Relaxed point defects in KV3O8 (P21/m)

Each is one defect in a periodic cell, named by the atoms that it adds and removes. Nearby atoms may have rearranged, and its site needn't be the most stable one. Unless it was free, the lattice is the bulk crystal's, which may come from another functional.

One K vacancy (K5O48V18, charge +1), loosely relaxed in r2SCAN:
71
Lattice="-6.0232 0 7.6914 -5.0016 8.3922 0.0607 -8.9814 0 -7.5093" pbc="T T T"
O -9.86 2.114 -7.097
V -11.937 4.668 -6.069
O -11.219 6.341 -5.593
O -13.586 7.55 -5.634
O -6.378 0.568 -4.977
O -11.402 3.701 -4.919
K -9.775 6.217 -3.254
K -14.7 6.359 -3.18
O -7.517 4.783 -2.462
O -12.515 7.837 -2.456
O -12.556 4.733 -2.373
O -17.603 7.858 -2.301
O -5.333 0.836 -1.751
O -12.808 2.101 -1.814
O -7.665 2.106 -1.811
O -10.442 1.351 -1.743
O -10.441 2.834 -1.742
O -15.404 3.374 -1.692
O -5.336 3.378 -1.742
V -6.996 0.444 -1.373
V -2.08 0.438 -1.389
V -7 3.759 -1.339
V -12.19 0.469 -1.184
V -12.18 3.717 -1.193
V -14.731 2.099 -0.517
V -4.576 2.105 -0.538
O -14.311 6.286 -0.389
O -9.287 6.276 -0.433
V -9.391 2.096 -0.257
O -3.436 0.735 0.007
O -3.424 3.467 -0.001
O -8.417 0.636 0.051
O -13.518 0.727 0.104
O -13.526 3.481 0.088
O -8.428 3.551 0.071
O -11.495 4.757 0.136
O -11.595 7.577 0.138
O -6.573 7.686 0.147
O -6.564 4.944 0.156
O -16.596 4.972 0.175
O -16.482 7.813 0.175
O -5.734 2.096 0.586
V -10.387 6.304 0.742
V -5.409 6.32 0.664
V -15.415 6.249 0.79
O -10.526 2.086 0.878
V -7.952 7.984 1.541
V -12.967 4.571 1.576
V -7.926 4.71 1.577
V -12.938 7.856 1.588
V -17.963 7.982 1.647
O -9.626 5.04 1.933
O -4.612 5.061 1.87
O -9.646 7.562 1.895
O -14.632 5.027 1.956
O -14.611 7.521 1.985
O -12.262 6.206 2.081
O -7.297 6.337 2.125
O -7.364 0.47 2.642
O -2.499 0.612 2.62
O -12.444 3.579 2.705
O -7.397 3.666 2.679
K -5.144 2.112 3.293
K -10.266 2.1 3.537
K -10.895 6.304 4.459
O -8.679 4.738 5.138
O -13.65 7.81 5.25
O -8.738 2.087 5.737
O -6.42 0.805 5.841
V -8.107 3.749 6.265
O -10.319 6.319 7.191
